Relaxed structures from a DFT study of tricarbonyl(2,3-dimethylbutadiene)ruthenium adsorbed on W(110), with half a layer of O in threefold hollows (2×1)

They can include metastable forms and reference structures, such as a clean host or a free molecule. Learned potentials proposed many of the starting structures, and made any amorphous part.

A slab (C9H10O11RuW64), relaxed in r2SCAN+rVV10 with the first 32 atoms held:
95
Lattice="10.9511 0 0 -3.6504 10.3248 0 0 0 29" pbc="T T F"
W 0.913 1.291 5
W 3.65 1.291 5
W 6.388 1.291 5
W 9.126 1.291 5
W 0 3.872 5
W 2.738 3.872 5
W 5.476 3.872 5
W 8.213 3.872 5
W -0.913 6.453 5
W 1.825 6.453 5
W 4.563 6.453 5
W 7.301 6.453 5
W -1.825 9.034 5
W 0.913 9.034 5
W 3.65 9.034 5
W 6.388 9.034 5
W 0 0 7.235
W 2.738 0 7.235
W 5.476 0 7.235
W 8.213 0 7.235
W -0.913 2.581 7.235
W 1.825 2.581 7.235
W 4.563 2.581 7.235
W 7.301 2.581 7.235
W -1.825 5.162 7.235
W 0.913 5.162 7.235
W 3.65 5.162 7.235
W 6.388 5.162 7.235
W -2.738 7.744 7.235
W 0 7.744 7.235
W 2.738 7.744 7.235
W 5.476 7.744 7.235
W 9.105 1.29 9.432
W 8.187 3.871 9.431
W 7.29 6.477 9.443
W 6.375 9.049 9.449
W 0.896 1.288 9.479
W 3.628 1.305 9.48
W 6.365 1.306 9.502
W -0.018 3.859 9.46
W 2.728 3.876 9.508
W 5.458 3.9 9.504
W -0.914 6.449 9.495
W 1.823 6.446 9.491
W 4.551 6.475 9.516
W -1.82 9.036 9.5
W 0.905 9.031 9.469
W 3.655 9.055 9.481
W 10.875 0.098 11.636
W 9.932 2.652 11.609
W 9.02 5.248 11.616
W 5.419 0.079 11.656
W 7.326 2.553 11.692
W 0.873 5.102 11.749
W 6.4 5.136 11.676
W 5.499 7.717 11.692
W 2.671 7.812 11.684
W 8.146 7.838 11.654
W -0.888 10.282 11.721
W 4.588 10.285 11.697
W 1.834 2.56 11.788
W 4.493 2.611 11.752
W 3.525 5.218 11.843
W 0.046 7.738 11.764
O -0.61 6.042 12.847
O 1.36 0.825 12.885
O 6.829 0.887 12.856
O 0.295 3.416 12.887
O 6.055 3.547 12.87
O 5.138 6.12 12.892
O -1.402 8.643 12.882
O 4.162 8.671 12.882
C 2.053 6.206 13.22
C 3.16 3.13 13.474
O 1.563 7.458 13.452
O 4.064 2.329 13.865
Ru 2.454 4.734 14.506
H -1.029 4.114 14.759
H -0.037 2.241 14.958
C 4.074 5.324 15.194
H 1.451 1.432 15.446
H -1.12 5.779 15.351
C -0.796 4.77 15.597
C 0.712 2.176 15.742
O 5.034 5.672 15.714
H 0.881 6.867 15.936
C 1.371 3.489 16.039
C 0.652 4.745 15.97
C 1.362 5.931 16.189
H 3.318 2.632 16.32
C 2.727 3.534 16.422
H -1.376 4.421 16.458
H 0.221 1.819 16.653
H 2.173 6.001 16.9
H 3.073 4.231 17.174

A slab (C9H10O11RuW64), relaxed in r2SCAN+rVV10 with the first 32 atoms held:
95
Lattice="10.9511 0 0 -3.6504 10.3248 0 0 0 29" pbc="T T F"
W 0.913 1.291 5
W 3.65 1.291 5
W 6.388 1.291 5
W 9.126 1.291 5
W 0 3.872 5
W 2.738 3.872 5
W 5.476 3.872 5
W 8.213 3.872 5
W -0.913 6.453 5
W 1.825 6.453 5
W 4.563 6.453 5
W 7.301 6.453 5
W -1.825 9.034 5
W 0.913 9.034 5
W 3.65 9.034 5
W 6.388 9.034 5
W 0 0 7.235
W 2.738 0 7.235
W 5.476 0 7.235
W 8.213 0 7.235
W -0.913 2.581 7.235
W 1.825 2.581 7.235
W 4.563 2.581 7.235
W 7.301 2.581 7.235
W -1.825 5.162 7.235
W 0.913 5.162 7.235
W 3.65 5.162 7.235
W 6.388 5.162 7.235
W -2.738 7.744 7.235
W 0 7.744 7.235
W 2.738 7.744 7.235
W 5.476 7.744 7.235
W 9.11 1.308 9.443
W 6.377 9.054 9.44
W 0.903 1.292 9.482
W 3.636 1.297 9.48
W 6.368 1.31 9.516
W -0.006 3.875 9.496
W 2.72 3.865 9.459
W 5.461 3.899 9.528
W 8.192 3.887 9.459
W -0.92 6.461 9.497
W 1.811 6.466 9.466
W 4.569 6.487 9.473
W 7.285 6.47 9.457
W -1.827 9.039 9.499
W 0.908 9.039 9.473
W 3.644 9.049 9.501
W 10.866 0.097 11.631
W 9.95 2.667 11.65
W 3.512 5.212 11.621
W 5.397 0.065 11.693
W 4.476 2.603 11.746
W 7.316 2.565 11.716
W 0.891 5.141 11.726
W 6.394 5.131 11.734
W 9.013 5.251 11.66
W 0.013 7.7 11.724
W 5.494 7.726 11.682
W 2.632 7.786 11.726
W 8.114 7.824 11.661
W -0.894 10.277 11.711
W 4.588 10.311 11.687
W 1.835 2.549 11.752
O 4.162 8.702 12.849
O 1.328 0.836 12.859
O 6.842 0.894 12.868
O 0.386 3.469 12.875
O 5.994 3.474 12.922
O -0.511 6.062 12.879
O 5.033 6.142 12.909
O -1.402 8.633 12.859
C 3.321 4.004 13.283
O 3.116 2.772 13.587
Ru 3.277 5.838 14.247
C 2.713 7.646 14.719
H 5.355 4.282 15.036
H 7.978 6.888 14.965
C 1.769 5.285 15.141
H 7.215 5.22 15.171
C 7.104 6.296 15.219
O 2.261 8.569 15.231
H 5.046 8.793 15.206
H 6.807 8.843 15.346
C 5.973 6.891 15.63
C 4.621 4.767 15.667
O 0.857 4.918 15.734
C 5.903 8.386 15.748
C 4.796 6.097 16.068
H 4.018 4.103 16.276
H 5.803 8.699 16.791
H 3.755 7.628 17.218
C 4.083 6.593 17.302
H 3.219 5.972 17.535
H 4.778 6.542 18.147

A slab (C9H10O11RuW64), relaxed in r2SCAN+rVV10 with the first 32 atoms held:
95
Lattice="10.9511 0 0 -3.6504 10.3248 0 0 0 29" pbc="T T F"
W 0.913 1.291 5
W 3.65 1.291 5
W 6.388 1.291 5
W 9.126 1.291 5
W 0 3.872 5
W 2.738 3.872 5
W 5.476 3.872 5
W 8.213 3.872 5
W -0.913 6.453 5
W 1.825 6.453 5
W 4.563 6.453 5
W 7.301 6.453 5
W -1.825 9.034 5
W 0.913 9.034 5
W 3.65 9.034 5
W 6.388 9.034 5
W 0 0 7.235
W 2.738 0 7.235
W 5.476 0 7.235
W 8.213 0 7.235
W -0.913 2.581 7.235
W 1.825 2.581 7.235
W 4.563 2.581 7.235
W 7.301 2.581 7.235
W -1.825 5.162 7.235
W 0.913 5.162 7.235
W 3.65 5.162 7.235
W 6.388 5.162 7.235
W -2.738 7.744 7.235
W 0 7.744 7.235
W 2.738 7.744 7.235
W 5.476 7.744 7.235
W 9.114 1.3 9.448
W 8.205 3.88 9.444
W 7.275 6.455 9.444
W 0.915 1.288 9.499
W 3.641 1.293 9.468
W 6.399 1.32 9.469
W -0.006 3.871 9.49
W 2.722 3.88 9.476
W 5.458 3.892 9.504
W -0.933 6.441 9.47
W 1.802 6.453 9.493
W 4.544 6.481 9.52
W -1.834 9.034 9.504
W 0.9 9.042 9.477
W 6.372 9.049 9.46
W 3.638 9.063 9.512
W 9.958 2.661 11.646
W 9.048 5.256 11.631
W 5.404 0.113 11.66
W 10.867 0.091 11.656
W 1.852 2.517 11.71
W 7.328 2.549 11.691
W 4.502 2.691 11.657
W 6.429 5.144 11.703
W 3.597 5.202 11.737
W -0.067 7.699 11.727
W 5.469 7.701 11.713
W 2.57 7.801 11.748
W 8.101 7.815 11.656
W 4.574 10.297 11.708
W 0.939 5.132 11.77
W -0.876 10.305 11.77
O 1.334 0.901 12.885
O 6.885 0.94 12.882
O 0.425 3.407 12.852
O 5.938 3.475 12.861
O -0.503 6.029 12.9
O 5.121 6.046 12.916
O -1.528 8.609 12.879
O 4.16 8.684 12.96
C 1.202 8.822 13.161
C 2.561 6.427 13.358
O 0.612 10.044 13.402
O 2.294 5.194 13.595
Ru 2.625 8.043 14.506
H 5.361 10.311 14.518
H 6.088 8.337 14.6
H 7.923 1.175 15.245
H 5.928 6.745 15.345
C 8.464 0.25 15.426
C 1.113 7.451 15.385
C 5.798 7.813 15.511
O 0.173 7.091 15.928
C 3.897 9.493 15.905
H 5.857 0.453 15.981
C 4.398 8.116 15.959
H 9.218 0.427 16.201
C 2.584 9.79 16.211
H 3.934 6.067 16.325
H 6.495 8.128 16.295
C 3.581 7.087 16.413
H 1.994 9.204 16.901
H 2.805 7.254 17.148

A slab (C9H10O11RuW64), relaxed in r2SCAN+rVV10 with the first 32 atoms held:
95
Lattice="10.9511 0 0 -3.6504 10.3248 0 0 0 29" pbc="T T F"
W 0.913 1.291 5
W 3.65 1.291 5
W 6.388 1.291 5
W 9.126 1.291 5
W 0 3.872 5
W 2.738 3.872 5
W 5.476 3.872 5
W 8.213 3.872 5
W -0.913 6.453 5
W 1.825 6.453 5
W 4.563 6.453 5
W 7.301 6.453 5
W -1.825 9.034 5
W 0.913 9.034 5
W 3.65 9.034 5
W 6.388 9.034 5
W 0 0 7.235
W 2.738 0 7.235
W 5.476 0 7.235
W 8.213 0 7.235
W -0.913 2.581 7.235
W 1.825 2.581 7.235
W 4.563 2.581 7.235
W 7.301 2.581 7.235
W -1.825 5.162 7.235
W 0.913 5.162 7.235
W 3.65 5.162 7.235
W 6.388 5.162 7.235
W -2.738 7.744 7.235
W 0 7.744 7.235
W 2.738 7.744 7.235
W 5.476 7.744 7.235
W 3.639 1.314 9.444
W 2.724 3.886 9.449
W 1.804 6.452 9.432
W 0.886 9.034 9.431
W 0.901 1.313 9.516
W 6.387 1.287 9.496
W 9.124 1.284 9.49
W 0.004 3.892 9.481
W 5.48 3.874 9.5
W 8.205 3.869 9.469
W -0.936 6.469 9.502
W 4.546 6.45 9.479
W 7.279 6.468 9.48
W 3.633 9.021 9.46
W 6.379 9.039 9.508
W -1.843 9.062 9.504
W 5.369 0.085 11.616
W 3.575 5.26 11.636
W 2.631 7.815 11.609
W 1.849 2.555 11.692
W 4.496 2.675 11.655
W 9.972 2.651 11.683
W 0.938 5.123 11.697
W 6.412 5.12 11.722
W 9.069 5.242 11.656
W 0.025 7.715 11.693
W -0.901 10.299 11.677
W 4.524 10.266 11.748
W 10.826 0.056 11.843
W 7.346 2.576 11.763
W 5.484 7.723 11.788
W 8.142 7.775 11.753
O 6.69 0.88 12.847
O 1.487 0.957 12.892
O 0.511 3.509 12.882
O 5.899 3.481 12.882
O -0.472 6.05 12.856
O 5.011 5.988 12.886
O 3.945 8.579 12.886
O -1.246 8.709 12.87
C 9.352 1.047 13.217
O 8.863 2.298 13.45
C 6.809 8.295 13.475
O 7.712 7.496 13.867
Ru 6.099 9.9 14.504
H 2.613 9.266 14.754
H 3.624 7.398 14.945
C 0.416 0.169 15.195
H 6.162 0.607 15.341
H 5.103 6.593 15.466
C 2.842 9.925 15.589
O 1.374 0.521 15.716
C 4.36 7.341 15.742
H 8.157 1.707 15.923
C 5.015 8.656 16.036
C 4.29 9.909 15.964
C 8.644 0.775 16.179
H 6.965 7.808 16.326
C 6.37 8.708 16.423
H 2.264 9.575 16.452
H 3.853 6.994 16.649
H 9.454 0.851 16.891
H 6.709 9.409 17.175

A slab (C9H10O11RuW64), relaxed in r2SCAN+rVV10 with the first 32 atoms held:
95
Lattice="10.9511 0 0 -3.6504 10.3248 0 0 0 29" pbc="T T F"
W 0.913 1.291 5
W 3.65 1.291 5
W 6.388 1.291 5
W 9.126 1.291 5
W 0 3.872 5
W 2.738 3.872 5
W 5.476 3.872 5
W 8.213 3.872 5
W -0.913 6.453 5
W 1.825 6.453 5
W 4.563 6.453 5
W 7.301 6.453 5
W -1.825 9.034 5
W 0.913 9.034 5
W 3.65 9.034 5
W 6.388 9.034 5
W 0 0 7.235
W 2.738 0 7.235
W 5.476 0 7.235
W 8.213 0 7.235
W -0.913 2.581 7.235
W 1.825 2.581 7.235
W 4.563 2.581 7.235
W 7.301 2.581 7.235
W -1.825 5.162 7.235
W 0.913 5.162 7.235
W 3.65 5.162 7.235
W 6.388 5.162 7.235
W -2.738 7.744 7.235
W 0 7.744 7.235
W 2.738 7.744 7.235
W 5.476 7.744 7.235
W 9.105 1.299 9.434
W 8.202 3.893 9.442
W 7.29 6.47 9.436
W 6.365 9.037 9.425
W 0.901 1.291 9.469
W 3.646 1.288 9.5
W 6.376 1.316 9.508
W -0.005 3.872 9.491
W 2.734 3.873 9.489
W 5.467 3.904 9.497
W -0.907 6.462 9.494
W 1.824 6.453 9.475
W 4.552 6.47 9.493
W -1.831 9.044 9.492
W 0.895 9.052 9.497
W 3.625 9.052 9.507
W 10.831 0.079 11.595
W 9.942 2.662 11.636
W 9.02 5.251 11.64
W 8.112 7.82 11.635
W 7.316 2.538 11.679
W 4.492 2.639 11.737
W 6.407 5.131 11.681
W 0.89 5.152 11.705
W -0.008 7.718 11.722
W 5.509 7.693 11.679
W 2.668 7.802 11.669
W 4.576 10.29 11.686
W 1.826 2.535 11.76
W 3.527 5.188 11.776
W -0.956 10.277 11.761
W 5.319 0.034 11.902
O 0.364 3.513 12.842
O 4.151 8.618 12.838
O 1.189 0.833 12.868
O 6.994 0.939 12.904
O 6.054 3.54 12.875
O -0.507 6.054 12.856
O 5.09 6.102 12.87
O -1.453 8.598 12.888
C 3.165 3.456 13.305
C 1.561 9.054 13.452
O 2.967 4.644 13.767
Ru 3.565 1.667 14.129
O 1.552 8.405 14.433
C 5.308 1.658 14.776
H -2.709 9.345 14.894
H -0.017 0.508 15.016
H 0.1 2.56 15.08
O 6.282 1.764 15.371
H 1.102 3.965 15.447
H -0.392 9.279 15.356
C -2.874 10.25 15.477
C 2.052 0.681 15.664
C -0.37 10.312 15.678
C 2.084 2.101 15.823
C 0.856 2.95 15.755
H 3.426 3.768 16.019
C 3.355 2.688 16.065
H 4.058 0.216 16.395
H -3.217 9.946 16.472
H 4.042 2.22 16.76
H 0.42 3.001 16.759

A slab (C9H10O11RuW64), relaxed in rev-vdW-DF2 with the first 32 atoms held:
95
Lattice="10.9873 0 0 -3.6624 10.3589 0 0 0 29.0957" pbc="T T F"
W 0.916 1.295 5.017
W 3.662 1.295 5.017
W 6.409 1.295 5.017
W 9.156 1.295 5.017
W 0 3.885 5.017
W 2.747 3.885 5.017
W 5.494 3.885 5.017
W 8.24 3.885 5.017
W -0.916 6.474 5.017
W 1.831 6.474 5.017
W 4.578 6.474 5.017
W 7.325 6.474 5.017
W -1.831 9.064 5.017
W 0.916 9.064 5.017
W 3.662 9.064 5.017
W 6.409 9.064 5.017
W 0 0 7.259
W 2.747 0 7.259
W 5.494 0 7.259
W 8.24 0 7.259
W -0.916 2.59 7.259
W 1.831 2.59 7.259
W 4.578 2.59 7.259
W 7.325 2.59 7.259
W -1.831 5.179 7.259
W 0.916 5.179 7.259
W 3.662 5.179 7.259
W 6.409 5.179 7.259
W -2.747 7.77 7.259
W 0 7.77 7.259
W 2.747 7.77 7.259
W 5.494 7.77 7.259
W 0.899 1.294 9.51
W 3.638 1.311 9.51
W 6.383 1.312 9.53
W 9.133 1.295 9.459
W -0.018 3.872 9.489
W 2.735 3.89 9.54
W 5.472 3.913 9.532
W 8.212 3.886 9.459
W -0.916 6.471 9.528
W 1.829 6.468 9.523
W 4.565 6.497 9.546
W 7.312 6.5 9.471
W -1.826 9.066 9.531
W 0.907 9.062 9.499
W 3.666 9.085 9.508
W 6.395 9.081 9.477
W 9.957 2.667 11.644
W 5.433 0.085 11.691
W 10.908 0.106 11.674
W 7.344 2.564 11.723
W 6.414 5.157 11.707
W 9.042 5.271 11.652
W 5.513 7.746 11.723
W 2.681 7.846 11.717
W 8.167 7.87 11.689
W 4.598 10.322 11.727
W 1.83 2.574 11.826
W 4.503 2.625 11.787
W 0.872 5.121 11.795
W 0.039 7.768 11.801
W -0.897 10.322 11.757
W 3.537 5.239 11.887
O 1.361 0.837 12.933
O 6.858 0.892 12.899
O 0.284 3.423 12.935
O 6.078 3.563 12.914
O -0.616 6.066 12.892
O 5.158 6.146 12.938
O -1.409 8.676 12.928
O 4.181 8.704 12.926
C 2.055 6.239 13.258
C 3.18 3.153 13.511
O 1.562 7.498 13.492
O 4.075 2.335 13.911
Ru 2.462 4.762 14.549
H -1.061 4.141 14.853
H -0.064 2.264 15.032
C 4.087 5.368 15.244
H -1.1 5.844 15.379
H 1.431 1.441 15.524
C -0.794 4.83 15.663
C 0.697 2.204 15.816
O 5.045 5.73 15.777
C 0.663 4.784 16.018
H 0.923 6.916 15.971
C 1.371 3.518 16.09
C 1.396 5.968 16.23
H 3.329 2.648 16.361
C 2.738 3.559 16.465
H -1.374 4.532 16.555
H 0.205 1.861 16.743
H 2.196 6.034 16.966
H 3.09 4.254 17.228

A slab (C9H10O11RuW64), relaxed in vdW-DF2 with the first 32 atoms held:
95
Lattice="11.2424 0 0 -3.7475 10.5994 0 0 0 29.7714" pbc="T T F"
W 0.937 1.325 5.133
W 3.747 1.325 5.133
W 6.558 1.325 5.133
W 9.369 1.325 5.133
W 0 3.975 5.133
W 2.811 3.975 5.133
W 5.622 3.975 5.133
W 8.431 3.975 5.133
W -0.937 6.625 5.133
W 1.873 6.625 5.133
W 4.684 6.625 5.133
W 7.495 6.625 5.133
W -1.874 9.274 5.133
W 0.937 9.274 5.133
W 3.747 9.274 5.133
W 6.558 9.274 5.133
W 0 0 7.428
W 2.811 0 7.428
W 5.622 0 7.428
W 8.431 0 7.428
W -0.937 2.65 7.428
W 1.873 2.65 7.428
W 4.684 2.65 7.428
W 7.495 2.65 7.428
W -1.874 5.299 7.428
W 0.937 5.299 7.428
W 3.747 5.299 7.428
W 6.558 5.299 7.428
W -2.811 7.95 7.428
W 0 7.95 7.428
W 2.811 7.95 7.428
W 5.622 7.95 7.428
W 0.921 1.328 9.736
W 3.725 1.341 9.73
W 9.347 1.336 9.679
W -0.007 3.974 9.734
W 8.412 3.984 9.691
W -0.944 6.626 9.736
W 1.877 6.62 9.737
W 7.478 6.649 9.689
W -1.87 9.286 9.745
W 0.934 9.276 9.711
W 6.536 9.294 9.695
W 6.538 1.342 9.759
W 2.809 3.974 9.754
W 5.605 4 9.762
W 4.67 6.645 9.778
W 3.744 9.29 9.75
W 11.146 0.118 11.941
W 10.196 2.736 11.926
W 9.246 5.404 11.936
W 8.312 8.047 11.95
W 5.537 0.049 11.976
W 4.594 2.648 12.044
W 7.534 2.616 12.002
W 0.91 5.241 12.03
W 6.59 5.268 11.989
W -0.007 7.923 11.996
W 5.659 7.918 12.001
W -0.914 10.554 12.023
W 4.724 10.563 11.998
W 1.926 2.629 12.129
W 3.589 5.346 12.149
W 2.669 7.997 12.053
O 1.371 0.827 13.214
O 7.004 0.902 13.17
O 0.322 3.51 13.207
O 6.194 3.624 13.182
O -0.529 6.243 13.165
O 5.291 6.277 13.209
O -1.45 8.851 13.168
O 4.308 8.932 13.189
C 2.489 6.263 13.844
C 3.268 3.032 13.993
O 2.151 7.456 14.145
O 4.183 2.225 14.291
Ru 2.673 4.652 15.065
H -0.965 4.38 15.205
H -0.105 2.399 15.337
C 4.408 5.114 15.747
H -0.975 6.016 15.87
H 1.193 1.413 16.008
C -0.747 4.974 16.09
C 0.521 2.248 16.211
O 5.444 5.357 16.195
C 1.305 3.487 16.605
C 0.687 4.821 16.56
H 1.018 6.927 16.718
H -1.419 4.637 16.887
C 1.423 5.943 16.916
H -0.129 1.963 17.047
H 3.107 2.388 17.008
C 2.623 3.354 17.078
H 2.287 5.912 17.56
H 3.045 4.029 17.807

A slab (C9H10O11RuW64), relaxed in rev-vdW-DF2 with the first 32 atoms held:
95
Lattice="10.9873 0 0 -3.6624 10.3589 0 0 0 29.0957" pbc="T T F"
W 0.916 1.295 5.017
W 3.662 1.295 5.017
W 6.409 1.295 5.017
W 9.156 1.295 5.017
W 0 3.885 5.017
W 2.747 3.885 5.017
W 5.494 3.885 5.017
W 8.24 3.885 5.017
W -0.916 6.474 5.017
W 1.831 6.474 5.017
W 4.578 6.474 5.017
W 7.325 6.474 5.017
W -1.831 9.064 5.017
W 0.916 9.064 5.017
W 3.662 9.064 5.017
W 6.409 9.064 5.017
W 0 0 7.259
W 2.747 0 7.259
W 5.494 0 7.259
W 8.24 0 7.259
W -0.916 2.59 7.259
W 1.831 2.59 7.259
W 4.578 2.59 7.259
W 7.325 2.59 7.259
W -1.831 5.179 7.259
W 0.916 5.179 7.259
W 3.662 5.179 7.259
W 6.409 5.179 7.259
W -2.747 7.77 7.259
W 0 7.77 7.259
W 2.747 7.77 7.259
W 5.494 7.77 7.259
W 0.906 1.296 9.5
W 3.657 1.294 9.531
W 6.393 1.319 9.538
W 9.133 1.306 9.463
W -0.006 3.884 9.521
W 2.743 3.887 9.521
W 5.485 3.916 9.524
W 8.227 3.907 9.47
W -0.911 6.484 9.524
W 1.83 6.474 9.504
W 4.564 6.49 9.523
W 7.313 6.492 9.464
W -1.838 9.075 9.521
W 0.897 9.085 9.528
W 3.635 9.082 9.534
W 6.385 9.069 9.452
W 10.859 0.084 11.63
W 7.336 2.552 11.711
W 9.971 2.68 11.671
W 0.884 5.171 11.736
W 6.421 5.152 11.712
W 9.044 5.276 11.676
W 5.521 7.725 11.708
W 2.671 7.829 11.705
W 8.136 7.855 11.671
W 4.583 10.327 11.715
W 1.832 2.549 11.805
W 4.51 2.65 11.773
W 3.532 5.213 11.818
W -0.016 7.749 11.754
W -0.961 10.317 11.801
W 5.333 0.037 11.948
O 1.185 0.839 12.909
O 7.021 0.95 12.947
O 0.37 3.527 12.891
O 6.074 3.556 12.92
O -0.507 6.078 12.902
O 5.112 6.132 12.911
O -1.462 8.633 12.936
O 4.17 8.651 12.881
C 3.194 3.464 13.358
C 1.59 9.084 13.512
O 3.017 4.657 13.828
Ru 3.575 1.663 14.175
O 1.602 8.467 14.522
C 5.328 1.636 14.83
H -2.75 9.384 14.974
H -0.033 0.54 15.062
H 0.098 2.611 15.166
O 6.307 1.734 15.437
H -0.419 9.309 15.392
H 1.135 4.011 15.526
C -2.905 10.311 15.54
C 2.046 0.696 15.717
C -0.388 10.347 15.725
C 0.877 2.989 15.835
C 2.096 2.12 15.882
C 3.384 2.688 16.122
H 3.474 3.775 16.077
H 4.054 0.201 16.457
H -3.261 10.029 16.548
H 4.066 2.207 16.825
H 0.454 3.045 16.854

A slab (C9H10O11RuW64), relaxed in vdW-DF2 with the first 32 atoms held:
95
Lattice="11.2424 0 0 -3.7475 10.5994 0 0 0 29.7714" pbc="T T F"
W 0.937 1.325 5.133
W 3.747 1.325 5.133
W 6.558 1.325 5.133
W 9.369 1.325 5.133
W 0 3.975 5.133
W 2.811 3.975 5.133
W 5.622 3.975 5.133
W 8.431 3.975 5.133
W -0.937 6.625 5.133
W 1.873 6.625 5.133
W 4.684 6.625 5.133
W 7.495 6.625 5.133
W -1.874 9.274 5.133
W 0.937 9.274 5.133
W 3.747 9.274 5.133
W 6.558 9.274 5.133
W 0 0 7.428
W 2.811 0 7.428
W 5.622 0 7.428
W 8.431 0 7.428
W -0.937 2.65 7.428
W 1.873 2.65 7.428
W 4.684 2.65 7.428
W 7.495 2.65 7.428
W -1.874 5.299 7.428
W 0.937 5.299 7.428
W 3.747 5.299 7.428
W 6.558 5.299 7.428
W -2.811 7.95 7.428
W 0 7.95 7.428
W 2.811 7.95 7.428
W 5.622 7.95 7.428
W 0.934 1.33 9.734
W 9.347 1.339 9.687
W -0.007 3.978 9.74
W 2.808 3.979 9.735
W 8.416 3.998 9.687
W -0.931 6.637 9.743
W 1.872 6.624 9.722
W 7.481 6.645 9.683
W -1.878 9.286 9.744
W 6.534 9.283 9.672
W 3.755 1.322 9.753
W 6.539 1.35 9.776
W 5.613 4.004 9.755
W 4.672 6.637 9.754
W 0.921 9.298 9.757
W 3.722 9.296 9.761
W 11.101 0.076 11.905
W 10.188 2.75 11.939
W 9.247 5.389 11.942
W 8.319 8.042 11.939
W 1.869 2.582 12.043
W 7.526 2.609 11.99
W 0.928 5.264 12.003
W 6.595 5.27 11.986
W -0.002 7.904 12.025
W 5.667 7.91 11.985
W 2.718 8.005 11.97
W 4.702 10.567 11.996
W 4.56 2.704 12.064
W 3.604 5.335 12.08
W -0.951 10.549 12.082
W 5.435 0.001 12.278
O 1.223 0.834 13.18
O 7.2 0.993 13.241
O 0.414 3.577 13.173
O 6.241 3.643 13.196
O -0.509 6.197 13.174
O 5.232 6.276 13.176
O -1.488 8.812 13.216
O 4.255 8.84 13.161
C 3.501 3.566 13.849
C 1.73 9.489 14.047
O 3.225 4.718 14.259
Ru 3.722 1.727 14.625
O 1.792 8.906 15.056
C 5.52 1.755 15.329
H 0.017 0.531 15.367
H -2.817 9.611 15.373
H 0.157 2.632 15.471
O 6.509 1.899 15.907
H -0.517 9.51 15.9
C -2.995 10.543 15.909
H 1.133 4.008 15.986
C 2.053 0.678 16.161
C 0.861 2.979 16.223
C -0.493 10.542 16.225
C 2.096 2.109 16.335
C 3.349 2.701 16.672
H 3.415 3.781 16.676
H 4.047 0.182 16.918
H -3.424 10.289 16.886
H 0.349 2.983 17.192
H 4.022 2.208 17.36
